Relaxed structures: amorphous SiO2/HfO2 with an oxide layer of 75% Dy and 25% Mo

Each slab has the added oxide between SiO2 below and HfO2 above. Learned potentials melted, quenched and relaxed it. DFT then relaxed only its middle, for up to 12 steps.

A slab (Dy6Hf24Mo2O111Si24), relaxed in r2SCAN:
167
Lattice="10.5 0 0 0 10.5 0 0 0 30" pbc="T T F"
O 1.498 8.148 5.408
O 4.139 8.991 5.538
O 9.318 9.075 5.51
O 3.448 6.298 5.828
O 6.758 9.815 5.778
Si 2.994 7.885 6.011
Si 0.307 8.926 6.199
O 0.81 10.486 6.303
Si 8.231 9.89 6.436
Si 5.265 9.789 6.464
O 5.073 0.924 6.639
O 8.931 0.849 6.828
O 4.364 3.748 6.869
O 0.397 2.699 7.081
Si 3.603 5.219 7.089
Si 0.012 1.104 7.191
Si 4.455 2.186 7.476
O 2.082 4.79 7.52
O 2.825 8.132 7.619
O 10.45 8.149 7.618
O 2.952 1.601 7.674
O 5.263 8.869 7.842
O 8.076 9.159 7.869
Si 1.056 3.74 8.189
O 4.382 6.175 8.197
O 8.307 6.559 8.289
Si 9.045 8.014 8.447
Si 4.171 7.804 8.477
O 0.596 0.721 8.689
O 5.297 2.321 8.875
Si 2.056 1.378 9.007
O 6.665 4.502 8.99
O 10.365 4.466 8.996
O 1.81 2.936 9.394
Si 7.535 5.766 9.473
Si 5.666 3.605 9.877
O 2.819 0.535 10.146
O 4.112 7.645 10.086
O 9.283 8.055 10.063
O 9.005 2.693 10.283
O 6.501 6.672 10.337
Si 9.801 4.121 10.448
O 4.656 4.78 10.508
O 8.533 5.207 10.662
Si 4.95 6.407 10.791
O 6.468 2.989 11.151
Si 7.951 2.343 11.462
O 7.826 0.775 11.64
Si 2.417 0.621 11.733
O 0.264 4.286 11.671
Si 9.046 8.22 11.673
O 1.059 1.401 11.927
O 7.531 8.791 11.883
O 10.156 9.291 12.153
O 4.835 6.767 12.361
O 2.263 9.628 12.397
O 3.651 1.42 12.468
O 9.143 6.967 12.711
Si 7.279 10.175 12.677
O 8.513 3.051 12.799
O 5.687 10.438 12.914
Dy 7.992 5.176 13.069
Si 0.88 9.317 13.205
Dy 0.366 2.848 13.272
Si 4.683 0.981 13.594
O 5.297 4.641 13.625
O 0.945 7.764 13.841
Si 5.066 6.271 13.882
O 7.906 10.125 14.139
O 10.089 4.968 14.153
O 2.344 3.091 14.411
O 0.661 10.28 14.447
O 5.408 2.155 14.475
O 6.531 6.729 14.502
O 3.883 0.052 14.731
Mo 10.433 6.561 14.795
Si 5.757 3.692 14.874
O 3.924 6.599 14.927
O 7.329 4.114 15.034
O 0.211 2.336 15.632
O 8.873 6.918 15.649
Dy 7.249 8.727 15.587
Si 1.787 2.664 15.822
O 1.097 6.219 16.032
O 5.219 4.291 16.317
Dy 0.041 0.294 16.395
Mo 3.477 10.128 16.449
O 2.399 1.183 16.517
O 2.24 8.923 16.514
O 5.156 9.339 16.633
Hf 7.284 5.47 16.659
Dy 3.24 5.652 16.689
O 8.881 9.522 16.673
O 2.132 3.728 16.978
O 8.795 4.516 17.269
O 6.928 7.437 17.632
O 3.604 7.333 18.407
O 0.229 2.061 18.5
O 6.623 4.952 18.529
O 0.432 9.941 18.526
O 3.619 10.007 18.466
O 0.347 7.35 18.605
Dy 8.962 8.634 18.637
O 3.781 2.161 18.707
O 7.225 2.334 18.671
O 3.726 4.696 18.713
Hf 5.451 8.634 18.736
Hf 9.14 3.329 18.847
O 7.029 9.893 18.768
O 0.34 4.565 18.918
Hf 1.994 3.299 19.033
Hf 5.434 3.29 19.042
Hf 1.927 8.508 18.972
O 8.794 6.992 20.142
O 5.539 7.116 20.143
Hf 0.212 0.675 20.161
Hf 3.735 0.723 20.216
Hf 7.289 0.786 20.183
Hf 7.162 5.889 20.237
Hf 0.169 6.043 20.175
Hf 3.717 6.005 20.217
O 1.94 1.798 20.435
O 9.031 1.83 20.377
O 5.501 1.809 20.494
O 1.996 7.095 20.462
O 8.809 4.497 20.552
O 5.218 9.715 20.561
O 1.997 9.756 20.609
O 9.022 9.831 20.586
O 5.428 4.525 20.694
O 2.104 4.551 20.681
O 0.202 0.428 22.301
O 3.687 0.421 22.295
O 7.207 0.423 22.3
O 0.203 5.677 22.296
O 3.703 5.673 22.299
O 7.185 5.676 22.3
O 3.696 3.144 22.482
O 0.197 3.154 22.498
O 7.191 3.15 22.488
O 0.202 8.4 22.488
O 3.7 8.396 22.49
O 7.203 8.4 22.498
Hf 1.95 4.267 22.779
Hf 5.442 4.27 22.783
Hf 8.944 4.265 22.781
Hf 1.951 9.518 22.781
Hf 5.45 9.511 22.779
Hf 8.954 9.519 22.787
Hf 0.198 1.681 23.884
Hf 3.694 1.681 23.876
Hf 7.194 1.683 23.879
Hf 0.202 6.934 23.878
Hf 3.699 6.93 23.883
Hf 7.198 6.929 23.884
O 5.444 0.389 24.243
O 8.947 5.64 24.247
O 1.946 0.39 24.256
O 8.952 0.391 24.258
O 1.951 2.832 24.307
O 5.441 2.83 24.307
O 8.94 2.831 24.306
O 1.951 5.64 24.25
O 5.444 5.638 24.261
O 1.949 8.082 24.308
O 5.448 8.08 24.31
O 8.954 8.08 24.31

A slab (Dy6Hf24Mo2O111Si24), relaxed in r2SCAN:
167
Lattice="10.5 0 0 0 10.5 0 0 0 30" pbc="T T F"
O 9.98 6.447 5.324
O 8.835 9.25 5.345
O 1.002 4.284 5.67
O 8.344 1.584 5.751
Si 9.176 7.733 5.963
O 4.013 0.08 6.126
O 3.7 4.014 6.088
O 8.813 4.104 6.066
O 5.351 8.254 6.118
O 2.123 1.965 6.191
Si 10.143 5.045 6.165
O 7.734 7.048 6.155
Si 8.335 0.041 6.274
O 6.27 3.27 6.336
Si 2.203 3.553 6.496
O 1.362 9.98 6.55
Si 7.845 2.907 6.587
O 6.756 10.362 6.613
O 5.545 5.747 6.706
Si 5.262 9.753 6.742
Si 2.582 0.539 6.778
Si 6.294 7.138 6.836
Si 5.084 4.227 6.904
O 10.095 8.07 7.259
O 9.394 0.018 7.529
Si 0.196 9.522 7.615
O 10.331 5.324 7.767
O 1.98 3.914 8.084
O 7.871 2.614 8.202
O 4.989 9.603 8.329
O 2.798 0.661 8.377
O 6.611 7.559 8.383
O 4.756 4.007 8.473
Si 0.583 4.335 8.813
O 10.26 2.956 8.986
O 0.914 9.46 9.063
Si 6.098 8.798 9.242
Si 8.763 2.681 9.549
Si 2.315 10.093 9.546
O 7.345 9.702 9.658
Si 4.6 4.607 9.957
O 3.779 6.036 10.031
O 3.088 8.719 9.993
O 0.765 5.111 10.232
O 8.62 1.299 10.354
O 5.886 1.093 10.646
O 8.269 3.782 10.649
O 6.03 5.007 10.594
O 5.486 8.13 10.556
Si 3.996 7.542 10.664
Si 7.363 0.378 10.754
O 2.145 0.575 10.801
O 4.096 3.284 10.796
Si 4.997 2.133 11.549
Si 7.01 4.204 11.595
Si 0.689 5.712 11.76
O 1.294 7.264 11.83
O 9.645 6.021 12.18
O 7.654 10.3 12.225
O 6.19 2.966 12.287
O 3.797 7.508 12.272
Si 2.471 0.661 12.372
O 3.995 1.278 12.498
O 1.372 4.755 12.841
Si 2.355 7.99 12.828
O 7.359 5.121 12.857
O 7.77 7.735 12.919
O 2.276 9.623 12.94
O 1.435 1.542 13.21
Si 8.43 6.269 13.209
Si 8.05 9.254 13.378
O 9.539 9.395 13.99
O 2.224 7.441 14.319
Dy 1.51 3.453 14.579
O 6.964 9.676 14.611
O 8.868 6.169 14.767
Dy 0.419 0.437 14.892
O 10.214 2.525 15.232
Dy 0.227 7.316 15.342
Dy 3.812 6.488 15.581
O 2.319 1.558 15.732
O 1.492 5.404 15.835
O 5.808 7.011 15.774
O 1.082 9.191 16.073
O 4.281 4.297 16.155
Mo 7.612 9.689 16.332
O 7.069 3.844 16.447
O 8.626 8.282 16.407
O 8.687 0.578 16.493
O 5.331 1.758 16.548
Dy 7.4 6.139 16.712
Dy 9.237 2.809 17.113
Mo 5.453 3.343 17.126
O 3.2 7.396 17.429
Hf 2.388 1.591 17.618
O 1.112 3.207 17.627
O 0.302 7.135 17.594
O 9.463 4.88 17.823
Hf 1.062 5.196 17.777
O 6.563 9.682 17.75
O 0.719 0.418 18.029
Hf 1.541 8.855 17.963
O 3.157 10.236 18.324
O 5.763 5.396 18.393
O 3.83 2.801 18.531
O 7.611 7.448 18.589
O 6.652 2.914 18.815
O 2.755 5.232 18.969
O 9.79 2.221 19.244
Hf 4.098 6.732 19.169
Hf 9.427 7.017 19.392
O 10.425 8.875 19.351
O 0.384 5.649 19.843
O 2.596 8.089 19.846
Hf 10.36 0.343 19.867
Hf 6.912 8.914 19.865
O 8.131 0.12 19.996
O 5.384 0.081 20.194
Hf 6.515 4.564 20.204
Hf 6.719 1.53 20.282
Hf 3.302 3.811 20.268
Hf 9.954 3.935 20.317
O 8.341 5.358 20.267
Hf 3.435 9.849 20.292
O 5.112 8.075 20.453
O 1.709 0.327 20.581
O 4.665 5.372 20.653
O 1.436 3.179 20.778
O 5.108 2.842 20.86
O 8.128 2.917 20.921
O 8.401 8.033 20.866
O 3.177 4.147 22.436
O 10.179 4.149 22.432
O 6.682 4.152 22.438
O 3.192 9.401 22.443
O 6.688 9.403 22.448
O 10.183 9.398 22.445
O 3.183 1.625 22.633
O 6.684 1.629 22.639
O 10.184 1.624 22.627
O 3.183 6.878 22.631
O 6.683 6.879 22.638
O 10.184 6.877 22.631
Hf 1.432 2.743 22.917
Hf 4.932 2.743 22.924
Hf 8.435 2.744 22.921
Hf 1.434 7.994 22.926
Hf 4.935 7.995 22.93
Hf 8.435 7.997 22.931
Hf 3.185 0.159 24.025
Hf 6.685 0.161 24.029
Hf 10.185 0.161 24.023
Hf 3.18 5.408 24.017
Hf 6.682 5.408 24.022
Hf 10.181 5.407 24.015
O 1.432 1.311 24.448
O 1.43 4.118 24.386
O 4.931 4.118 24.391
O 8.432 4.119 24.39
O 1.432 6.557 24.446
O 1.437 9.369 24.395
O 4.935 9.371 24.399
O 8.435 9.37 24.403
O 4.932 1.311 24.453
O 8.438 1.312 24.45
O 4.929 6.557 24.453
O 8.434 6.559 24.451

A slab (Dy6Hf24Mo2O111Si24), relaxed in r2SCAN:
167
Lattice="10.5 0 0 0 10.5 0 0 0 30" pbc="T T F"
O 6.786 10.088 5.483
O 1.712 0.873 5.611
O 9.535 0.22 5.688
O 4.285 0.281 5.676
O 4.627 8.132 5.742
O 7.779 2.079 6.042
O 3.583 2.873 6.035
O 4.343 5.45 5.989
O 2.183 6.984 6.057
Si 5.308 9.598 6.093
Si 8.001 0.454 6.221
Si 3.167 1.306 6.244
Si 0.483 0.132 6.423
O 9.868 6.897 6.367
Si 3.774 6.914 6.454
O 8.024 4.979 6.634
O 0.832 9.074 6.696
Si 4.42 4.039 6.817
Si 0.841 7.464 6.845
Si 7.532 3.424 6.966
O 5.934 3.531 7.024
Si 8.569 6.41 7.256
O 7.524 7.674 7.498
O 5.565 9.463 7.69
O 7.997 10.326 7.75
O 3.092 1.121 7.849
O 0.487 0.898 7.869
O 3.866 6.94 8.098
O 8.294 2.97 8.317
O 3.903 4.361 8.332
Si 7.041 9.083 8.252
O 1.005 6.893 8.369
Si 1.804 0.98 8.814
O 9.058 6.115 8.767
Si 3.947 5.738 9.205
Si 10.272 6.881 9.498
O 1.437 9.993 9.508
Si 8.449 2.016 9.63
O 5.482 5.726 9.844
O 9.898 8.449 9.766
O 7.007 9.12 9.837
O 9.379 0.656 9.893
O 6.868 1.748 9.908
O 2.048 1.975 10.066
Si 10.413 9.922 10.259
O 2.983 6.091 10.46
O 9.041 3.01 10.765
O 0.101 6.121 10.888
O 4.924 8.036 10.991
Dy 2.798 8.564 11.009
O 3.568 10.491 10.991
O 4.489 2.462 11.1
Si 3.151 1.501 11.223
Si 5.66 6.565 11.22
Si 6.027 1.983 11.269
Mo 6.592 9.208 11.736
O 7.078 7.125 11.77
O 0.403 9.918 11.783
O 6.079 0.5 11.917
O 6.835 3.052 12.198
Si 8.453 3.283 12.247
O 8.266 9.373 12.186
Si 10.247 5.608 12.413
O 5.106 5.747 12.521
O 8.808 4.838 12.6
O 2.501 1.751 12.678
Dy 2.95 5.473 12.78
O 0.867 4.578 12.977
O 2.925 7.706 13.062
O 9.134 2.279 13.313
O 10.347 6.928 13.323
O 5.861 8.882 13.29
Dy 9.6 0.052 13.434
Dy 6.331 6.906 14.135
Si 2.488 1.079 14.185
O 3.112 10.078 14.17
Si 3.214 8.486 14.495
O 0.881 1.023 14.584
O 8.241 7.425 14.781
Si 9.823 7.512 14.772
O 10.418 9.036 14.773
Dy 10.48 3.249 14.891
O 3.201 5.331 14.894
O 3.254 2.102 15.127
O 4.601 8.005 15.251
O 2.133 8.026 15.589
O 8.469 4.164 15.672
O 8.451 10.435 15.654
O 6.094 5.598 15.973
O 10.408 6.498 15.956
Dy 3.84 3.708 16.335
Hf 2.013 6.197 16.341
O 1.357 4.194 16.37
Hf 10.487 10.354 16.5
O 10.133 2.026 16.652
Si 7.365 10.095 16.818
Mo 7.281 4.583 16.871
O 6.139 0.652 16.965
O 6.75 8.606 17.043
O 5.921 3.325 17.098
Hf 4.883 7.886 17.334
O 10.134 8.694 17.39
O 3.722 6.129 17.481
O 1.498 0.515 17.695
Hf 0.812 2.89 18.014
O 7.881 5.953 17.954
Hf 10.001 6.783 18.082
O 8.174 0.065 18.22
O 2.85 3.108 18.217
O 7.981 3.304 18.307
O 3.579 8.938 18.263
O 1.471 6.698 18.356
Hf 6.723 1.77 18.536
O 10.224 4.607 18.761
O 5.33 6.977 19.236
Hf 2.117 10.133 19.423
O 9.062 7.69 19.511
Hf 3.177 6.778 19.627
O 0.021 2.208 19.679
O 5.273 2.373 19.656
O 0.249 9.867 19.845
Hf 7.245 6.836 19.922
Hf 3.538 3.037 20.095
Hf 9.057 3.424 20.059
Hf 8.855 9.93 20.056
O 7.893 1.498 20.344
O 2.542 1.367 20.444
O 2.802 4.974 20.411
O 2.416 8.374 20.501
O 7.661 4.992 20.552
O 7.253 8.728 20.613
O 8.934 3.246 22.178
O 3.683 3.25 22.182
O 3.684 6.749 22.181
O 8.933 6.745 22.179
O 3.683 10.247 22.181
O 8.933 10.245 22.179
O 1.155 3.246 22.378
O 6.406 3.245 22.376
O 1.155 6.748 22.376
O 6.404 6.745 22.374
O 1.155 10.248 22.377
O 6.404 10.246 22.375
Hf 2.268 1.497 22.665
Hf 7.518 1.496 22.661
Hf 2.268 4.999 22.665
Hf 7.519 4.996 22.661
Hf 2.269 8.498 22.664
Hf 7.518 8.496 22.662
Hf 4.933 3.246 23.766
Hf 10.181 3.245 23.765
Hf 4.931 6.745 23.765
Hf 10.18 6.745 23.765
Hf 4.932 10.245 23.766
Hf 10.182 10.245 23.766
O 3.634 1.499 24.139
O 8.883 1.499 24.136
O 3.634 5.002 24.141
O 8.884 4.997 24.137
O 3.635 8.499 24.14
O 8.884 8.497 24.137
O 0.826 1.495 24.189
O 6.076 1.496 24.188
O 0.825 4.996 24.187
O 6.076 4.995 24.187
O 0.826 8.496 24.189
O 6.077 8.495 24.185

A slab (Dy6Hf24Mo2O111Si24), relaxed in r2SCAN:
167
Lattice="10.5 0 0 0 10.5 0 0 0 30" pbc="T T F"
O 10.209 9.089 5.505
O 7.659 10.104 5.496
O 9.969 1.146 5.593
O 5.818 1.536 5.61
O 5.078 9.391 5.57
O 4.571 6.675 5.686
O 2.568 8.235 5.705
O 1.618 2.688 5.856
Si 9.177 10.267 6.026
Si 6.171 0 6.071
O 4.926 4.071 6.057
O 2.42 5.132 6.097
O 7.561 3.459 6.245
Si 4.148 8.184 6.16
Si 1.2 8.951 6.219
O 1.77 10.483 6.231
Si 0.911 1.338 6.362
Si 6.017 2.934 6.449
Si 4.015 5.354 6.474
Si 1.333 4.062 6.69
O 10.188 4.301 6.697
Si 8.727 3.839 7.334
O 0.701 8.116 7.524
O 6.209 0.022 7.701
O 9.097 10.41 7.666
O 4.386 8.223 7.782
O 0.667 1.459 7.961
O 5.759 2.565 8.02
O 4.184 5.686 8.083
O 1.819 3.884 8.212
O 8.077 5.046 8.195
O 8.884 2.545 8.307
Si 9.695 1.157 8.552
Si 5.887 1.155 8.811
Si 4.749 7.035 8.843
O 1.68 6.34 9.118
O 6.361 6.863 9.053
Si 0.97 7.788 9.058
Si 1.624 4.785 9.542
Si 7.241 5.559 9.516
O 2.09 8.887 9.519
O 4.517 0.793 9.597
O 7.021 1.28 9.963
O 9.825 0.696 10.086
O 10.248 7.915 10.076
O 6.212 4.576 10.334
O 0.18 4.677 10.284
O 4.105 7.392 10.289
O 2.743 4.32 10.585
O 8.381 5.848 10.624
Si 2.974 8.436 10.806
Si 4.156 0.669 11.178
Si 9.699 5.365 11.382
O 3.575 9.721 11.53
Si 6.949 1.359 11.589
O 3.091 1.817 11.554
Si 0.246 8.028 11.643
Si 9.747 0.456 11.683
O 1.853 7.807 11.807
Si 3.048 3.408 11.881
O 5.523 0.763 12.049
Si 6.1 4.239 11.95
O 10.295 9.493 12.129
O 8.204 0.54 12.168
O 7.021 2.863 12.176
O 4.556 3.806 12.315
O 10.154 6.662 12.276
O 0.095 1.636 12.385
O 9.614 4.178 12.515
O 1.769 3.583 12.919
O 6.796 5.263 12.939
Si 0.222 3.065 13.131
O 3.956 6.107 13.628
Dy 8.115 4.481 14.496
O 10.127 3.025 14.621
O 7.565 8.815 14.595
O 9.295 6.308 14.931
O 10.22 9.127 15.036
Mo 4.564 5.814 15.182
O 5.769 4.384 15.285
Mo 8.843 8.007 15.455
O 5.189 7.357 15.747
O 3.125 5.295 16.132
O 4.654 0.691 16.338
Dy 0.987 6.194 16.308
O 1.732 0.713 16.389
Dy 5.981 2.426 16.546
Dy 6.033 9.444 16.498
O 8.032 3.826 16.603
O 2.229 8.034 16.64
O 7.444 0.753 16.792
Dy 0.147 2.339 16.751
O 7.61 7.81 16.832
Hf 0.846 9.467 16.768
O 0.921 4.218 16.992
O 9.991 7.766 17.139
Hf 3.332 0.795 17.874
O 4.306 2.675 18.006
O 9.947 10.388 18.031
O 4.478 9.301 18.157
Dy 2.781 4.308 18.393
O 1.74 2.194 18.518
O 6.821 5.926 18.495
O 4.145 6.137 18.489
O 1.561 6.307 18.469
O 6.813 2.494 18.606
Hf 7.99 4.229 18.574
O 1.901 9.657 18.61
O 9.455 2.698 18.72
Hf 3.053 7.818 18.717
O 7.142 9.447 18.692
Hf 8.157 0.793 18.776
Hf 8.151 7.504 18.803
O 9.311 5.67 19.066
O 4.374 0.762 19.795
Hf 5.439 5.985 20.04
O 9.728 8.025 19.973
Hf 5.556 9.539 20.033
Hf 0.402 9.717 20.046
Hf 0.489 2.342 20.09
Hf 5.386 2.54 20.073
Hf 0.426 6.251 20.09
O 4.31 4.221 20.224
O 9.588 0.741 20.35
O 4.413 7.861 20.309
O 1.274 4.301 20.372
O 6.858 0.778 20.509
O 6.933 4.236 20.482
O 6.948 7.656 20.486
O 1.729 7.839 20.507
O 1.641 0.775 20.641
O 0.475 2.53 22.175
O 5.726 2.533 22.18
O 0.48 6.033 22.178
O 5.729 6.031 22.179
O 0.478 9.535 22.178
O 5.729 9.534 22.18
O 3.004 2.532 22.378
O 8.255 2.531 22.375
O 3.008 6.03 22.376
O 8.257 6.032 22.373
O 3.007 9.532 22.376
O 8.255 9.532 22.382
Hf 1.893 0.781 22.661
Hf 7.144 0.782 22.665
Hf 1.893 4.282 22.662
Hf 7.143 4.282 22.662
Hf 1.895 7.781 22.662
Hf 7.144 7.781 22.664
Hf 4.479 2.531 23.767
Hf 9.73 2.53 23.763
Hf 4.481 6.03 23.766
Hf 9.73 6.03 23.763
Hf 4.481 9.532 23.765
Hf 9.733 9.53 23.767
O 0.528 0.782 24.135
O 5.777 0.783 24.137
O 0.526 4.281 24.133
O 5.776 4.28 24.136
O 0.528 7.783 24.134
O 5.777 7.78 24.136
O 3.335 0.782 24.189
O 8.587 0.783 24.191
O 3.334 4.282 24.191
O 8.585 4.282 24.186
O 3.337 7.782 24.188
O 8.586 7.779 24.19

A slab (Dy6Hf24Mo2O111Si24), relaxed in r2SCAN:
167
Lattice="10.5 0 0 0 10.5 0 0 0 30" pbc="T T F"
O 7.376 3.233 5.156
O 6.539 0.26 5.564
Si 7.037 1.801 5.941
O 9.09 5.178 6.056
O 6.461 5.6 6.11
Si 7.638 4.477 6.197
O 8.537 1.467 6.469
O 10.352 9.984 6.526
O 4.227 7.091 6.57
O 6.605 8.215 6.629
O 0.634 2.072 6.749
O 5.668 2.308 6.681
O 10.481 7.232 6.784
Si 6.073 9.755 6.781
Si 5.798 6.813 6.939
O 4.453 9.65 6.918
Si 9.944 0.983 7.055
O 3.15 3.108 7.146
O 2.06 8.692 7.051
O 0.946 4.693 7.158
Si 10.15 5.696 7.181
Si 0.469 8.68 7.301
Si 3.575 8.362 7.388
Si 1.544 3.213 7.487
O 7.687 3.846 7.695
Si 4.573 2.698 7.807
O 6.627 10.364 8.196
O 5.784 6.479 8.546
O 9.738 0.863 8.656
O 5.279 3.87 8.722
O 9.519 5.755 8.675
O 4.537 1.378 8.763
O 0.088 8.867 8.883
O 3.736 7.984 8.977
O 1.504 2.949 9.075
Si 6.876 3.673 9.079
Si 5.978 0.838 9.328
O 6.961 2.129 9.632
Si 0.167 10.328 9.567
O 1.67 0.25 9.744
Si 4.726 6.927 9.722
Si 8.848 5.692 10.115
O 7.559 4.663 10.163
O 3.953 5.661 10.342
O 8.336 7.15 10.642
O 5.696 0.095 10.707
Dy 2.019 2.038 10.828
O 5.449 7.631 11.02
O 10.1 10.053 11.117
O 9.951 5.157 11.16
O 3.827 3.099 11.327
Si 3.972 4.652 11.622
O 7.735 9.515 11.901
O 0.284 2.715 11.975
Si 8.196 7.97 12.02
Si 6.422 10.448 12.128
Si 10.07 4.056 12.339
O 5.427 4.757 12.39
O 1.91 9.911 12.365
O 2.691 5.199 12.508
Si 5.47 7.744 12.646
Mo 0.24 9.52 12.773
O 6.587 1.371 12.853
O 9.583 7.89 12.867
O 8.512 4.013 12.964
O 7.059 7.241 13.024
O 5.465 9.431 12.986
Hf 6.613 3.368 13.083
O 4.24 7.36 13.519
O 0.311 4.834 13.614
O 10.124 0.193 13.787
Si 1.952 4.954 13.904
Dy 3.362 9.425 14.057
O 1.248 8.548 14.436
O 2.841 1.004 14.527
O 2.65 3.659 14.563
Dy 8.463 5.752 14.591
O 6.622 4.042 14.886
O 2.014 6.118 15.025
O 8.405 1.638 15.187
O 0.566 2.362 15.194
Si 2.219 2.255 15.252
Si 1.059 7.335 15.484
O 10.01 6.867 15.656
Si 9.663 2.53 15.867
O 7.688 9.508 16
O 3.917 9.161 16.094
O 9.099 3.983 16.231
O 7.548 6.191 16.5
Mo 7.838 0.567 16.596
O 2.595 2.332 16.844
O 6.292 1.334 16.947
Dy 6.765 4.289 17.043
O 1.453 7.715 17.045
O 9.622 1.46 17.182
Hf 3.066 8.754 17.665
Dy 9.364 6.663 17.757
O 2.013 10.358 18.244
O 5.216 5.27 18.548
O 7.96 0.227 18.641
Hf 2.94 1.684 18.612
O 4.729 2.792 18.626
O 7.904 8.065 18.694
O 4.558 0.198 18.849
O 7.77 2.842 18.762
O 4.659 8.026 18.781
O 7.936 5.439 18.902
O 0.789 5.486 18.942
Hf 6.141 1.51 19.193
Hf 9.447 1.727 19.223
Hf 6.303 6.898 19.173
O 0.916 2.021 19.303
O 10.136 8.351 20.012
O 2.522 8.361 20.127
O 2.85 3.176 20.166
Hf 4.569 4.254 20.186
Dy 1.121 10.097 20.229
Hf 1.056 6.92 20.349
Hf 8.079 9.296 20.282
Hf 1.015 4.002 20.37
Hf 7.848 4.221 20.435
Hf 4.499 9.385 20.412
O 9.608 3.198 20.569
O 9.537 0.371 20.739
O 6.169 3.031 20.662
O 6.329 8.278 20.699
O 6.359 0.258 20.795
O 3.011 0.38 20.906
O 2.614 5.598 20.892
O 6.237 5.619 20.877
O 9.983 5.69 20.995
O 1.049 4.353 22.518
O 4.543 4.354 22.517
O 8.046 4.359 22.512
O 1.043 9.605 22.515
O 4.551 9.606 22.513
O 8.042 9.607 22.515
O 1.044 1.63 22.715
O 4.548 1.63 22.709
O 8.046 1.635 22.7
O 1.048 6.879 22.71
O 4.546 6.881 22.707
O 8.045 6.882 22.708
Hf 2.795 0.517 22.998
Hf 6.298 0.514 22.997
Hf 9.793 0.517 22.999
Hf 2.796 5.765 23.003
Hf 6.295 5.766 22.998
Hf 9.795 5.768 22.998
Hf 1.045 3.103 24.102
Hf 4.547 3.099 24.1
Hf 8.045 3.101 24.094
Hf 1.046 8.351 24.098
Hf 4.547 8.351 24.098
Hf 8.045 8.351 24.099
O 6.3 1.95 24.523
O 2.797 1.952 24.526
O 9.791 1.953 24.525
O 2.795 4.393 24.477
O 6.294 4.392 24.468
O 9.794 4.394 24.47
O 2.797 7.203 24.526
O 6.294 7.2 24.525
O 9.795 7.203 24.524
O 2.796 9.644 24.467
O 6.295 9.643 24.474
O 9.79 9.644 24.471
